Relaxed structures from a DFT study of these cases:
- I in place of one Mo atom 3.1 Å below the Si-terminated tetragonal MoSi2(112) surface
- I in place of one Mo atom 5.0 Å below the Si-terminated tetragonal MoSi2(112) surface

They can include metastable forms, forms that only their symmetry keeps from distorting, and reference structures, such as a clean host or a free molecule. Many lattices were held, and may come from another functional. Learned potentials proposed many of the starting structures, and made any amorphous part.

A slab (1 I, 19 Mo and 48 Si atoms), relaxed in rev-vdW-DF2 with the first 20 atoms held:
68
Lattice="9.0932 0 0 -4.5466 9.0856 0 0 0 24" pbc="T T F"
Si 2.273 3.452 5.5
Si 6.82 3.452 5.5
Si -2.273 7.995 5.5
Si 2.273 7.995 5.5
Si 0 2.289 6.172
Si 4.546 2.289 6.172
Si 0 6.832 6.172
Si 4.546 6.832 6.172
Mo 2.273 1.168 6.82
Mo 6.82 1.168 6.82
Mo -2.273 5.711 6.82
Mo 2.273 5.711 6.82
Si 0 0.047 7.468
Si 4.546 0.047 7.468
Si 0 4.59 7.468
Si 4.546 4.59 7.468
Si 2.273 3.426 8.141
Si 6.82 3.426 8.141
Si -2.273 7.969 8.141
Si 2.273 7.969 8.141
Mo 0.003 2.293 8.798
Mo 4.546 2.292 8.798
Mo 0.002 6.839 8.789
Mo 4.544 6.837 8.792
Si 2.272 1.157 9.403
Si 6.821 1.164 9.406
Si -2.273 5.708 9.423
Si 2.273 5.707 9.402
Si 4.549 0.004 10.102
Si 9.09 0.004 10.097
Si -0.001 4.55 10.093
Si 4.552 4.552 10.094
Mo 2.275 3.42 10.761
Mo 6.825 3.42 10.752
Mo -2.275 7.963 10.752
Mo 2.273 7.97 10.76
Si -0.002 2.291 11.426
Si 4.549 2.288 11.409
Si -0.009 6.831 11.404
Si 4.545 6.832 11.414
Si 2.279 1.133 12.086
Si 6.822 1.156 12.093
Si -2.279 5.69 12.145
Si 2.275 5.699 12.081
Mo 0.018 0.005 12.727
Mo 4.528 4.546 12.691
Mo 0.02 4.563 12.695
Mo -0.015 9.078 12.737
Si 2.254 3.403 13.312
Si 6.83 3.473 13.307
Si -2.306 7.949 13.314
Si 2.251 7.953 13.337
Si 4.584 2.328 14.076
Si 0.002 6.766 14.121
Si 0.041 2.262 14.16
Si 4.554 6.776 14.151
Mo 2.306 1.119 14.646
Mo 6.849 1.146 14.628
Mo 2.266 5.639 14.644
Si 0.044 4.525 15.301
Si 4.773 4.693 15.339
Si 0.104 0.024 15.357
Si 4.677 0.25 15.372
Si 2.606 3.338 15.744
Si 6.96 3.464 15.744
Si -1.6 7.777 15.668
Si 2.577 7.889 15.789
I -2.089 6.948 17.989

A slab (1 I, 19 Mo and 48 Si atoms), relaxed in rev-vdW-DF2 with the first 20 atoms held:
68
Lattice="9.0932 0 0 -4.5466 9.0856 0 0 0 24" pbc="T T F"
Si 2.273 3.452 5.5
Si 6.82 3.452 5.5
Si -2.273 7.995 5.5
Si 2.273 7.995 5.5
Si 0 2.289 6.172
Si 4.546 2.289 6.172
Si 0 6.832 6.172
Si 4.546 6.832 6.172
Mo 2.273 1.168 6.82
Mo 6.82 1.168 6.82
Mo -2.273 5.711 6.82
Mo 2.273 5.711 6.82
Si 0 0.047 7.468
Si 4.546 0.047 7.468
Si 0 4.59 7.468
Si 4.546 4.59 7.468
Si 2.273 3.426 8.141
Si 6.82 3.426 8.141
Si -2.273 7.969 8.141
Si 2.273 7.969 8.141
Mo 0.002 2.292 8.796
Mo 4.544 2.292 8.797
Mo 0.002 6.838 8.792
Mo 4.545 6.839 8.789
Si 2.274 1.156 9.403
Si 6.819 1.164 9.406
Si -2.274 5.708 9.423
Si 2.272 5.708 9.401
Si -0.001 0.003 10.102
Si 4.55 0.004 10.101
Si 4.548 4.549 10.092
Si -0.004 4.553 10.093
Mo 2.27 3.419 10.758
Mo 6.815 3.42 10.751
Mo -2.273 7.962 10.755
Mo 2.273 7.97 10.761
Si -0.005 2.287 11.406
Si 4.548 2.289 11.427
Si 0.001 6.832 11.416
Si 4.555 6.829 11.404
Si 2.269 1.133 12.086
Si 6.815 1.157 12.096
Si -2.271 5.688 12.142
Si 2.271 5.7 12.08
Mo 4.527 0.003 12.733
Mo 0.017 4.544 12.689
Mo 4.525 4.563 12.691
Mo -4.533 9.08 12.737
Si 2.29 3.404 13.309
Si 6.808 3.475 13.311
Si -2.242 7.945 13.322
Si 2.307 7.953 13.335
Si -0.035 2.325 14.063
Si -0.021 6.77 14.145
Si 4.545 6.76 14.121
Si 4.504 2.276 14.161
Mo 2.234 1.124 14.643
Mo 6.787 1.15 14.631
Mo 2.282 5.64 14.638
Si 4.501 4.512 15.306
Si -0.236 4.701 15.331
Si 4.438 0.07 15.376
Si 8.958 0.266 15.372
Si 1.967 3.35 15.743
Si -2.962 7.785 15.667
Si 6.678 3.464 15.751
Si 1.911 7.88 15.768
I -2.45 6.955 17.982

A slab (1 I, 19 Mo and 48 Si atoms), relaxed in rev-vdW-DF2 with the first 20 atoms held:
68
Lattice="9.0932 0 0 -4.5466 9.0856 0 0 0 24" pbc="T T F"
Si 2.273 3.452 5.5
Si 6.82 3.452 5.5
Si -2.273 7.995 5.5
Si 2.273 7.995 5.5
Si 0 2.289 6.172
Si 4.546 2.289 6.172
Si 0 6.832 6.172
Si 4.546 6.832 6.172
Mo 2.273 1.168 6.82
Mo 6.82 1.168 6.82
Mo -2.273 5.711 6.82
Mo 2.273 5.711 6.82
Si 0 0.047 7.468
Si 4.546 0.047 7.468
Si 0 4.59 7.468
Si 4.546 4.59 7.468
Si 2.273 3.426 8.141
Si 6.82 3.426 8.141
Si -2.273 7.969 8.141
Si 2.273 7.969 8.141
Mo 0 2.296 8.806
Mo 4.545 2.284 8.809
Mo 4.554 6.824 8.796
Mo -0.007 6.846 8.86
Si 2.262 1.159 9.405
Si 6.809 1.166 9.4
Si -2.263 5.705 9.417
Si 2.273 5.696 9.406
Si 4.501 9.078 10.014
Si 4.561 0.009 10.11
Si 0.017 4.544 10.125
Si 4.554 4.504 10.079
Mo 2.303 3.417 10.779
Mo 6.817 3.441 10.765
Mo 2.289 7.948 10.773
Mo -2.32 7.979 10.853
Si 4.502 6.674 11.28
Si 4.658 2.321 11.438
Si -0.021 2.36 11.407
Si 0.034 6.807 11.478
Si 2.542 1.247 12.025
Si 6.903 1.12 12.103
Si -2.259 5.647 12.136
Si 2.278 5.666 12.144
Mo 4.588 0.027 12.695
Mo 0.022 4.5 12.748
Mo 4.574 4.574 12.763
I -4.071 8.88 13.012
Si 2.26 3.375 13.401
Si 6.878 3.361 13.399
Si 2.099 7.904 13.352
Si -1.741 7.696 13.497
Si 4.586 2.243 14.177
Si 0.011 2.343 14.5
Si 4.651 6.576 14.484
Mo 2.317 1.049 14.623
Mo 6.82 1.096 14.666
Mo -2.191 5.575 14.749
Mo 2.331 5.605 14.687
Si 0.136 6.823 14.75
Si 4.596 0.048 15.406
Si 4.573 4.377 15.4
Si 0.074 4.491 15.419
Si 2.902 7.892 15.708
Si -2.616 7.834 15.93
Si 2.348 3.253 15.98
Si 6.757 3.264 15.987
Si 0.102 0.437 16.269

A slab (1 I, 19 Mo and 48 Si atoms), relaxed in rev-vdW-DF2 with the first 20 atoms held:
68
Lattice="9.0932 0 0 -4.5466 9.0856 0 0 0 24" pbc="T T F"
Si 2.273 3.452 5.5
Si 6.82 3.452 5.5
Si -2.273 7.995 5.5
Si 2.273 7.995 5.5
Si 0 2.289 6.172
Si 4.546 2.289 6.172
Si 0 6.832 6.172
Si 4.546 6.832 6.172
Mo 2.273 1.168 6.82
Mo 6.82 1.168 6.82
Mo -2.273 5.711 6.82
Mo 2.273 5.711 6.82
Si 0 0.047 7.468
Si 4.546 0.047 7.468
Si 0 4.59 7.468
Si 4.546 4.59 7.468
Si 2.273 3.426 8.141
Si 6.82 3.426 8.141
Si -2.273 7.969 8.141
Si 2.273 7.969 8.141
Mo -0.001 2.297 8.805
Mo 4.549 2.284 8.808
Mo 4.539 6.824 8.795
Mo 0.008 6.846 8.861
Si 2.284 1.166 9.4
Si 6.83 1.16 9.406
Si -2.273 5.696 9.406
Si 2.264 5.705 9.418
Si -4.501 9.079 10.013
Si 4.533 0.009 10.111
Si -0.018 4.545 10.124
Si 4.54 4.505 10.079
Mo 2.276 3.442 10.765
Mo 6.789 3.416 10.778
Mo -2.29 7.948 10.772
Mo 2.321 7.981 10.852
Si 4.593 6.676 11.28
Si 4.435 2.321 11.438
Si 0.02 2.362 11.405
Si -0.034 6.807 11.478
Si 6.549 1.249 12.027
Si 2.19 1.121 12.102
Si 2.259 5.648 12.134
Si -2.277 5.665 12.144
Mo 4.504 0.027 12.696
Mo -0.02 4.5 12.744
Mo 4.523 4.576 12.762
I 4.07 8.892 13.009
Si -2.098 7.903 13.35
Si 2.215 3.361 13.396
Si 6.834 3.376 13.406
Si 1.742 7.698 13.496
Si 4.509 2.244 14.179
Si -0.012 2.342 14.506
Si 4.445 6.575 14.474
Mo 6.774 1.05 14.619
Mo 2.272 1.097 14.667
Mo -2.326 5.607 14.688
Mo 2.192 5.575 14.748
Si -0.136 6.83 14.756
Si 4.501 0.052 15.41
Si 4.528 4.379 15.4
Si -0.073 4.495 15.414
Si -2.907 7.894 15.701
Si 2.635 7.838 15.917
Si 2.343 3.269 15.981
Si 6.756 3.252 15.995
Si -0.103 0.443 16.285

A slab (1 I, 19 Mo and 48 Si atoms), relaxed in rev-vdW-DF2 with the first 20 atoms held:
68
Lattice="9.0932 0 0 -4.5466 9.0856 0 0 0 24" pbc="T T F"
Si 2.273 3.452 5.5
Si 6.82 3.452 5.5
Si -2.273 7.995 5.5
Si 2.273 7.995 5.5
Si 0 2.289 6.172
Si 4.546 2.289 6.172
Si 0 6.832 6.172
Si 4.546 6.832 6.172
Mo 2.273 1.168 6.82
Mo 6.82 1.168 6.82
Mo -2.273 5.711 6.82
Mo 2.273 5.711 6.82
Si 0 0.047 7.468
Si 4.546 0.047 7.468
Si 0 4.59 7.468
Si 4.546 4.59 7.468
Si 2.273 3.426 8.141
Si 6.82 3.426 8.141
Si -2.273 7.969 8.141
Si 2.273 7.969 8.141
Mo -0.001 2.291 8.8
Mo 4.547 2.292 8.803
Mo 0.002 6.849 8.822
Mo 4.547 6.834 8.797
Si 2.273 1.15 9.394
Si 6.819 1.152 9.397
Si -2.283 5.701 9.4
Si 2.283 5.699 9.396
Si 0 0 10.139
Si 0.002 4.54 10.088
Si 4.545 4.553 10.106
Si 4.549 0.033 10.152
Mo 6.814 3.416 10.75
Mo 2.28 3.412 10.753
Mo -2.288 7.967 10.771
Mo 2.291 7.968 10.771
Si 0 2.283 11.364
Si 4.549 2.297 11.417
Si -0.007 6.885 11.397
Si 4.547 6.862 11.414
Si 2.26 5.689 12.039
Si 2.327 1.127 12.09
Si 6.788 1.118 12.101
Si -2.271 5.699 12.077
Mo -0.001 4.527 12.657
Mo 4.563 0.049 12.8
Mo 4.539 4.572 12.752
Si 6.832 3.392 13.316
Si -2.828 8.091 13.275
Si 2.688 8.063 13.3
Si 2.256 3.415 13.377
Si -0.005 2.119 13.846
Si 0.013 6.686 13.839
Si 4.533 2.331 14.033
Si 4.557 6.71 14.279
Mo 2.265 1.121 14.626
Mo -2.217 5.614 14.603
Mo 2.24 5.669 14.598
Mo 6.827 1.143 14.685
Si 0.028 4.507 15.221
Si -1.44 7.884 15.345
Si 4.65 4.561 15.4
Si 1.416 7.887 15.422
Si 4.521 0.703 15.778
Si 6.977 3.413 15.817
Si 1.94 3.265 15.937
I -0.01 0.15 16.273
Si 3.083 4.924 17.093

A slab (1 I, 19 Mo and 48 Si atoms), relaxed in rev-vdW-DF2 with the first 20 atoms held:
68
Lattice="9.0932 0 0 -4.5466 9.0856 0 0 0 24" pbc="T T F"
Si 2.273 3.452 5.5
Si 6.82 3.452 5.5
Si -2.273 7.995 5.5
Si 2.273 7.995 5.5
Si 0 2.289 6.172
Si 4.546 2.289 6.172
Si 0 6.832 6.172
Si 4.546 6.832 6.172
Mo 2.273 1.168 6.82
Mo 6.82 1.168 6.82
Mo -2.273 5.711 6.82
Mo 2.273 5.711 6.82
Si 0 0.047 7.468
Si 4.546 0.047 7.468
Si 0 4.59 7.468
Si 4.546 4.59 7.468
Si 2.273 3.426 8.141
Si 6.82 3.426 8.141
Si -2.273 7.969 8.141
Si 2.273 7.969 8.141
Mo 0.004 2.291 8.823
Mo 4.541 2.291 8.82
Mo -0.01 6.826 8.837
Mo 4.559 6.826 8.835
Si 2.274 5.661 9.323
Si 2.275 1.18 9.401
Si 6.818 1.196 9.358
Si -2.271 5.68 9.42
Si 0.099 0.019 10.048
Si 4.453 0.018 10.05
Si 0.02 4.538 10.127
Si 4.528 4.534 10.122
Mo 2.274 3.422 10.787
Mo 6.823 3.405 10.8
Mo -2.271 7.963 10.784
I 2.283 7.957 11.373
Si -0.002 2.272 11.459
Si 4.549 2.268 11.46
Si -0.212 6.747 11.462
Si 4.761 6.741 11.452
Si 2.267 1.099 12.097
Si -2.273 5.612 12.163
Si 6.823 1.382 12.333
Si 2.277 5.473 12.332
Mo 0.055 9.036 12.729
Mo 4.496 9.034 12.724
Mo -0.009 4.533 12.765
Mo 4.559 4.523 12.76
Si 2.282 3.304 13.432
Si -2.269 7.909 13.41
Si 6.822 3.453 13.521
Si 2.212 7.906 14.068
Si 0.006 2.302 14.321
Si 4.55 2.284 14.335
Si 4.559 6.8 14.312
Si -0.013 6.788 14.359
Mo 2.268 1.056 14.637
Mo -2.275 5.649 14.703
Mo 6.833 1.137 14.753
Mo 2.294 5.562 14.794
Si 0.038 0.025 15.385
Si 4.601 0.033 15.444
Si 0.004 4.523 15.428
Si 4.575 4.505 15.41
Si 2.257 3.244 15.969
Si -2.011 7.864 15.983
Si 6.843 3.357 16.077
Si 2.919 7.673 16.442

A slab (1 I, 19 Mo and 48 Si atoms), relaxed in rev-vdW-DF2 with the first 20 atoms held:
68
Lattice="9.0932 0 0 -4.5466 9.0856 0 0 0 24" pbc="T T F"
Si 2.273 3.452 5.5
Si 6.82 3.452 5.5
Si -2.273 7.995 5.5
Si 2.273 7.995 5.5
Si 0 2.289 6.172
Si 4.546 2.289 6.172
Si 0 6.832 6.172
Si 4.546 6.832 6.172
Mo 2.273 1.168 6.82
Mo 6.82 1.168 6.82
Mo -2.273 5.711 6.82
Mo 2.273 5.711 6.82
Si 0 0.047 7.468
Si 4.546 0.047 7.468
Si 0 4.59 7.468
Si 4.546 4.59 7.468
Si 2.273 3.426 8.141
Si 6.82 3.426 8.141
Si -2.273 7.969 8.141
Si 2.273 7.969 8.141
Mo 0.002 2.29 8.81
Mo 4.546 2.293 8.81
Mo -0.01 6.828 8.812
Mo 4.557 6.828 8.812
Si 2.274 5.695 9.337
Si 2.274 1.167 9.399
Si 6.82 1.162 9.376
Si -2.274 5.683 9.408
Si 0.033 0 10.059
Si 4.517 0.004 10.059
Si 0.025 4.536 10.117
Si 4.523 4.539 10.106
Mo 2.272 3.433 10.771
Mo 6.826 3.404 10.785
Mo -2.274 7.966 10.754
Si -0.001 2.26 11.428
Si 4.546 2.275 11.435
Si -0.214 6.762 11.388
Si 4.766 6.755 11.409
I 2.281 7.921 11.68
Si 2.276 1.098 12.067
Si -2.275 5.63 12.137
Si 6.815 1.392 12.33
Si 2.281 5.448 12.354
Mo 4.556 4.538 12.728
Mo 0.013 9.069 12.72
Mo 4.541 9.072 12.732
Mo -0.008 4.548 12.755
Si 2.263 3.282 13.412
Si -2.259 7.92 13.389
Si 6.82 3.477 13.483
Si 0.065 6.793 14.124
Si 0.009 2.285 14.244
Si 4.556 2.299 14.279
Si 4.534 6.774 14.274
Mo 2.279 1.065 14.615
Mo 6.801 1.148 14.749
Mo -2.253 5.672 14.658
Mo 2.299 5.453 14.801
Si 2.318 7.822 15.02
Si 4.54 0.001 15.395
Si 9.045 0.091 15.403
Si 4.633 4.516 15.396
Si -0.002 4.581 15.514
Si 2.541 3.204 15.943
Si 7.027 3.318 15.997
Si -2.65 7.879 15.961
Si -0.535 6.834 16.639
